Relaxed crystal structures

ScCu4Be (R3m), relaxed in r2SCAN:
{"group": "R3m", "cell": {"a": 4.814, "c": 11.188}, "sites": [["Sc", "3a", 0, 0, 0], ["Cu", "3a", 0, 0, 0.2513], ["Cu", "9b", 0.1656, 0.8344, 0.4554], ["Be", "3a", 0, 0, 0.6194]]}

TiCu4Be (R3m), relaxed in r2SCAN:
{"group": "R3m", "cell": {"a": 4.72, "c": 10.934}, "sites": [["Ti", "3a", 0, 0, 0], ["Cu", "3a", 0, 0, 0.2508], ["Cu", "9b", 0.1662, 0.8338, 0.457], ["Be", "3a", 0, 0, 0.6228]]}

TiCu4Be (P63mc), relaxed in r2SCAN:
{"group": "P6_3mc", "cell": {"a": 4.721, "c": 7.303}, "sites": [["Ti", "2b", "1/3", "2/3", 0.0645], ["Cu", "2b", "1/3", "2/3", 0.4354], ["Cu", "6c", 0.8323, 0.1677, 0.2448], ["Be", "2a", 0, 0, 0.4891]]}

ScCu4B (R3m), relaxed in r2SCAN:
{"group": "R3m", "cell": {"a": 4.761, "c": 10.84}, "sites": [["Sc", "3a", 0, 0, 0], ["Cu", "3a", 0, 0, 0.2538], ["Cu", "9b", 0.1647, 0.8353, 0.4584], ["B", "3a", 0, 0, 0.6272]]}

TiCu4Be (Cmc21), relaxed in r2SCAN:
{"group": "Cmc2_1", "cell": {"a": 4.715, "b": 7.788, "c": 7.651}, "sites": [["Ti", "4a", 0, 0.3352, 0.064], ["Cu", "4a", 0, 0.3356, 0.4328], ["Cu", "4a", 0, 1.0057, 0.5004], ["Cu", "8b", 0.2567, 0.0934, 0.25], ["Be", "4a", 0, 0.8397, 0.2552]]}

TiCu4Be (P-6m2), relaxed in r2SCAN:
{"group": "P-6m2", "cell": {"a": 4.763, "c": 7.264}, "sites": [["Ti", "2h", "1/3", "2/3", 0.1925], ["Cu", "2i", "2/3", "1/3", 0.3121], ["Cu", "3j", 0.831, 0.169, 0], ["Cu", "3k", 0.1662, 0.8338, 0.5], ["Be", "2g", 0, 0, 0.2442]]}

ScCu4Be (P-6m2), relaxed in r2SCAN:
{"group": "P-6m2", "cell": {"a": 4.862, "c": 3.846}, "sites": [["Sc", "1a", 0, 0, 0], ["Be", "1c", "1/3", "2/3", 0], ["Cu", "1e", "2/3", "1/3", 0], ["Cu", "3k", 0.4966, 0.5034, 0.5]]}

ScCu4Be (P63mc), relaxed in r2SCAN:
{"group": "P6_3mc", "cell": {"a": 4.816, "c": 7.461}, "sites": [["Sc", "2b", "1/3", "2/3", 0.0645], ["Cu", "2b", "1/3", "2/3", 0.4432], ["Cu", "6c", 0.8332, 0.1668, 0.245], ["Be", "2a", 0, 0, 0.4856]]}
